Relaxed structures: Cmcm ScGe(010) on I-43d Y2C3(110)

6 cells of ScGe(010) on 2 of Y2C3(110), with [100] along [001]; the film is strained by +3.1% and +2.5% in the plane and −1.0% along its normal. The learned potential PET-MAD placed the film on the substrate, for up to three pairs of terminations. DFT then relaxed up to 6 Å on each side of the interface, with the rest of the substrate held and the rest of the film rigid, and the same atoms of each slab alone.

The interface (48 C, 36 Ge, 36 Sc and 32 Y atoms), relaxed in r2SCAN+rVV10:
152
Lattice="4.7462 6.7121 0 -9.4923 6.7121 0 0 0 40.32" pbc="T T F"
C -7.323 6.051 7.359
C -0.204 6.051 7.359
Y -5.449 7.494 7.486
Y 1.671 7.494 7.486
C -1.228 5.475 7.809
C -3.601 12.187 7.809
C -0.785 0.905 8.339
C -3.159 7.617 8.339
C -0.558 2.155 8.464
C -2.931 8.867 8.464
C -6.404 9.329 8.545
C 0.715 9.329 8.545
Y -3.277 5.229 9.086
Y -5.65 11.941 9.086
Y 0.207 4.308 9.577
C -5.49 6.524 9.621
C 1.629 6.524 9.621
Y -8.086 7.643 9.615
Y -0.967 7.643 9.615
Y -2.166 11.02 9.577
C -6.841 9.821 9.67
C 0.278 9.821 9.67
Y -2.169 2.066 10.415
Y -4.542 8.778 10.415
C -5.032 6.022 10.781
C 2.087 6.022 10.781
C -1.445 5.675 10.925
C -3.818 12.387 10.925
C -2.044 4.46 11.061
C -4.417 11.172 11.061
C 0.304 2.459 11.355
C -2.069 9.171 11.355
Y -4.541 3.734 12.004
Y 2.578 3.734 12.004
C 0.958 1.819 12.314
C -1.415 8.531 12.314
Y -6.648 6.712 12.581
Y -3.088 6.712 12.581
Y 0.472 6.712 12.581
Y 4.031 6.712 12.581
C -2.582 1.825 12.836
C -4.955 8.537 12.836
Y -0.948 3.691 13.154
Y -3.317 10.395 13.181
C -5.782 8.991 13.789
C 1.368 9.027 13.813
C 1.3 4.576 13.897
C -5.77 4.547 13.968
C 2.193 5.564 14.036
C -5.002 5.63 14.128
C -1.446 6.021 14.255
C -3.8 12.71 14.254
Y -8.08 8.682 14.874
Y -0.921 8.651 14.918
C -9.22 6.534 15.31
C -2.105 6.543 15.317
Y -3.28 4.421 15.435
Y -4.554 7.72 15.516
Y 2.595 7.746 15.481
Y -5.687 11.116 15.491
C -0.927 3.148 15.69
C -3.302 9.865 15.75
Y -6.866 5.404 16.041
Y 0.313 5.374 15.999
C -0.03 2.904 16.682
C -2.358 9.578 16.678
C -6.152 9.031 16.943
C -6.882 7.95 16.965
C 0.237 7.714 17.069
C 2.465 5.479 17.303
C 1.255 8.598 17.318
C -4.453 5.901 17.404
Y -9.24 7.006 17.711
Y -2.031 7.019 17.763
C -3.562 5.046 17.916
Y -1.921 3.323 18.106
Y -4.27 9.978 18.203
Y -0.516 9.988 18.173
C 3.401 5.215 18.303
Y 1.661 3.357 18.351
Sc 1.644 6.859 18.864
Ge -7.237 5.399 19.207
Sc -4.441 6.132 20.067
Ge -0.736 1.622 20.233
Sc -5.309 12.07 20.418
Sc -7.519 7.725 20.652
Sc -1.255 4.357 20.771
Ge -1.692 7.11 20.846
Sc -2.148 9.861 20.837
Ge -4.99 9.052 20.92
Ge -4.043 3.54 21.028
Ge 1.486 4.864 21.056
Ge -5.682 4.792 22.71
Ge -6.466 10.271 22.723
Ge -2.471 2.545 22.792
Ge -0.115 5.848 22.801
Ge -8.772 6.857 22.835
Ge -3.267 8.087 22.769
Sc 0.282 2.942 23.139
Sc -2.945 5.299 23.222
Sc 2.696 6.485 23.152
Sc -0.428 8.643 23.192
Sc -6.014 7.48 23.274
Sc -3.742 10.886 23.251
Sc -2.477 2.482 25.5
Sc -5.641 4.719 25.5
Sc -0.104 5.838 25.5
Sc -8.806 6.957 25.5
Sc -3.268 8.075 25.5
Sc -6.433 10.313 25.5
Ge 0.291 3.041 25.961
Ge -2.873 5.279 25.961
Ge 2.664 6.397 25.961
Ge -6.037 7.516 25.961
Ge -0.5 8.635 25.961
Ge -3.664 10.872 25.961
Ge -1.292 4.162 27.741
Ge -4.456 6.399 27.741
Ge 1.081 7.518 27.741
Ge -7.62 8.636 27.741
Ge -2.083 9.755 27.741
Ge -5.247 11.992 27.741
Sc -0.897 1.364 28.2
Sc -4.061 3.601 28.2
Sc 1.476 4.72 28.2
Sc -7.225 5.838 28.2
Sc -1.688 6.957 28.2
Sc -4.852 9.195 28.2
Sc -1.294 4.161 30.475
Sc -4.458 6.399 30.475
Sc 1.079 7.517 30.475
Sc -7.622 8.636 30.475
Sc -2.085 9.755 30.475
Sc -5.249 11.992 30.475
Ge -0.898 1.365 30.938
Ge -4.062 3.602 30.938
Ge 1.475 4.721 30.938
Ge -7.226 5.84 30.938
Ge -1.689 6.958 30.938
Ge -4.853 9.196 30.938
Ge -2.479 2.487 32.83
Ge -5.643 4.725 32.83
Ge -0.106 5.843 32.83
Ge -8.807 6.962 32.83
Ge -3.27 8.081 32.83
Ge -6.434 10.318 32.83
Sc 0.288 3.047 33.022
Sc -2.876 5.284 33.022
Sc 2.661 6.403 33.022
Sc -6.04 7.521 33.022
Sc -0.503 8.64 33.022
Sc -3.667 10.877 33.022

The strained slab of Cmcm ScGe(010) alone (36 Ge and 36 Sc atoms), relaxed in r2SCAN+rVV10:
72
Lattice="4.7462 6.7121 0 -9.4923 6.7121 0 0 0 25.6" pbc="T T F"
Sc -1.341 4.189 6.604
Sc -4.504 6.427 6.605
Sc 1.033 7.546 6.604
Sc -7.668 8.664 6.604
Sc -2.131 9.783 6.604
Sc -5.296 12.021 6.604
Ge -0.944 1.393 6.792
Ge -4.109 3.63 6.792
Ge 1.428 4.749 6.793
Ge -7.273 5.868 6.793
Ge -1.736 6.986 6.792
Ge -4.9 9.224 6.792
Ge -2.527 2.511 8.713
Ge -5.691 4.748 8.713
Ge -0.154 5.867 8.713
Ge -8.855 6.986 8.713
Ge -3.318 8.104 8.713
Ge -6.483 10.342 8.713
Sc 0.242 3.07 9.164
Sc -2.922 5.308 9.164
Sc 2.615 6.426 9.164
Sc -6.087 7.545 9.164
Sc -0.549 8.663 9.164
Sc -3.713 10.9 9.164
Sc -2.527 2.51 11.452
Sc -5.692 4.747 11.452
Sc -0.154 5.866 11.452
Sc -8.856 6.985 11.452
Sc -3.319 8.103 11.452
Sc -6.483 10.341 11.452
Ge 0.241 3.069 11.913
Ge -2.923 5.307 11.913
Ge 2.614 6.425 11.913
Ge -6.087 7.544 11.913
Ge -0.55 8.663 11.913
Ge -3.714 10.9 11.913
Ge -1.342 4.19 13.693
Ge -4.506 6.427 13.693
Ge 1.031 7.546 13.693
Ge -7.67 8.664 13.693
Ge -2.133 9.783 13.693
Ge -5.297 12.02 13.693
Sc -0.947 1.392 14.152
Sc -4.111 3.629 14.152
Sc 1.426 4.748 14.152
Sc -7.275 5.867 14.152
Sc -1.738 6.985 14.152
Sc -4.902 9.223 14.152
Sc -1.344 4.189 16.427
Sc -4.508 6.427 16.427
Sc 1.029 7.545 16.427
Sc -7.672 8.664 16.427
Sc -2.135 9.783 16.427
Sc -5.299 12.02 16.427
Ge -0.948 1.393 16.89
Ge -4.112 3.63 16.89
Ge 1.425 4.749 16.89
Ge -7.276 5.868 16.89
Ge -1.739 6.986 16.89
Ge -4.903 9.224 16.89
Ge -2.529 2.515 18.782
Ge -5.693 4.753 18.782
Ge -0.156 5.872 18.782
Ge -8.857 6.99 18.782
Ge -3.32 8.109 18.782
Ge -6.484 10.346 18.782
Sc 0.238 3.075 18.974
Sc -2.926 5.312 18.974
Sc 2.611 6.431 18.974
Sc -6.09 7.549 18.974
Sc -0.553 8.668 18.974
Sc -3.717 10.906 18.974

The interface (48 C, 36 Ge, 36 Sc and 32 Y atoms), relaxed in r2SCAN+rVV10:
152
Lattice="4.7462 6.7121 0 -9.4923 6.7121 0 0 0 38.4" pbc="T T F"
Y 0.083 4.449 6.698
Y -2.29 11.161 6.698
Y -8.153 7.722 6.769
Y -1.034 7.722 6.769
C -6.055 6.694 7.061
C 1.065 6.694 7.061
Y -2.125 1.957 7.378
Y -4.498 8.669 7.378
C -1.828 5.644 7.579
C -4.201 12.356 7.579
C -5.195 5.901 7.664
C 1.925 5.901 7.664
C -2.229 4.399 7.775
C -4.602 11.111 7.775
C 0.376 2.728 8.176
C -1.997 9.44 8.176
Y -4.553 3.736 8.935
Y 2.566 3.736 8.935
C 0.853 1.822 9.11
C -1.52 8.534 9.11
Y -3.07 6.638 9.514
Y 4.049 6.638 9.514
C -2.612 1.893 9.63
Y -6.649 6.818 9.568
Y 0.47 6.818 9.568
C -4.985 8.605 9.63
Y -0.946 3.665 10.08
Y -3.319 10.377 10.08
C -5.766 9.004 10.675
C 1.353 9.004 10.675
C -4.936 5.555 10.849
C 2.184 5.555 10.849
C -5.676 4.449 11.004
C 1.444 4.449 11.004
C -1.387 6.011 11.154
C -3.76 12.723 11.154
Y 1.425 2.015 11.78
Y -0.948 8.727 11.78
C -9.284 6.565 12.108
C -2.165 6.565 12.108
Y -3.333 4.396 12.378
Y -4.534 7.74 12.357
Y 2.596 7.766 12.387
Y -5.715 11.074 12.377
C -0.998 3.244 12.664
C -3.314 9.896 12.654
Y -6.888 5.331 12.978
Y 0.259 5.367 12.976
C -0.142 2.708 13.551
C -2.466 9.384 13.585
C -6.986 7.924 13.908
C 0.212 7.981 13.942
C -6.062 8.888 13.926
C -4.735 5.519 14.096
C 2.484 5.629 14.062
C 1.185 8.875 14.115
Y -9.216 7.094 14.511
Y -2.063 7.094 14.59
C 3.333 5.293 15.039
C -3.861 5.314 15.091
Y -4.202 9.89 15.136
Y -1.76 3.288 15.227
Y 1.755 3.357 15.419
C -0.345 5.319 15.464
Y -0.65 10.047 15.501
C -2.858 11.944 15.587
Y -5.769 7.08 15.932
Y 1.601 7.075 15.969
C -3.639 7.841 16.524
C 0.177 1.888 16.614
C -0.869 1.117 16.701
C -0.516 5.814 16.662
C -7.244 5.233 16.862
C -2.446 8.076 17.011
C -5.724 9.577 16.955
C -3.404 3.046 17.137
Y -5.087 12.049 17.156
Y -2.993 5.48 17.268
C 0.511 8.805 17.505
C -6.556 10.063 17.848
Sc -0.788 7.342 18.39
Sc -4.326 8.786 18.719
Sc -0.446 1.385 19.078
Sc -6.844 5.547 19.073
Sc 1.857 4.441 19.348
Sc -3.7 3.229 19.404
Ge -7.146 8.336 19.484
Ge -0.951 4.119 19.669
Ge 1.704 7.211 19.705
Ge -4.076 6.097 19.809
Ge -1.77 9.593 19.78
Ge -4.822 11.816 19.901
Ge 0.701 2.786 21.479
Ge -2.49 4.986 21.538
Ge -5.683 7.247 21.454
Ge -0.115 8.362 21.488
Ge -3.276 10.616 21.543
Ge 3.061 6.116 21.583
Sc 0.251 5.608 21.913
Sc -2.886 7.798 21.879
Sc -6.028 10.011 21.942
Sc -2.04 2.22 21.959
Sc -5.266 4.47 21.97
Sc -8.405 6.732 21.976
Sc 0.68 2.789 24.241
Sc -2.484 5.027 24.241
Sc 3.053 6.145 24.241
Sc -5.649 7.264 24.241
Sc -0.111 8.383 24.241
Sc -3.275 10.62 24.241
Ge -2.089 2.23 24.702
Ge -5.253 4.468 24.702
Ge 0.284 5.586 24.702
Ge -8.417 6.705 24.702
Ge -2.88 7.823 24.702
Ge -6.044 10.061 24.702
Ge -0.508 1.113 26.482
Ge -3.672 3.35 26.482
Ge 1.865 4.469 26.482
Ge -6.836 5.588 26.482
Ge -1.299 6.706 26.482
Ge -4.463 8.944 26.482
Sc -0.904 3.909 26.941
Sc -4.068 6.146 26.941
Sc 1.469 7.265 26.941
Sc -7.232 8.383 26.941
Sc -1.695 9.502 26.941
Sc -4.859 11.739 26.941
Sc -0.51 1.113 29.216
Sc -3.674 3.35 29.216
Sc 1.863 4.469 29.216
Sc -6.838 5.588 29.216
Sc -1.301 6.706 29.216
Sc -4.465 8.944 29.216
Ge -0.905 3.91 29.679
Ge -4.069 6.147 29.679
Ge 1.468 7.266 29.679
Ge -7.233 8.385 29.679
Ge -1.696 9.503 29.679
Ge -4.86 11.741 29.679
Ge 0.678 2.795 31.57
Ge -2.486 5.032 31.57
Ge 3.051 6.151 31.57
Ge -5.65 7.27 31.57
Ge -0.113 8.388 31.57
Ge -3.277 10.626 31.57
Sc -2.092 2.236 31.763
Sc -5.256 4.473 31.763
Sc 0.281 5.592 31.763
Sc -8.42 6.71 31.763
Sc -2.883 7.829 31.763
Sc -6.047 10.066 31.763
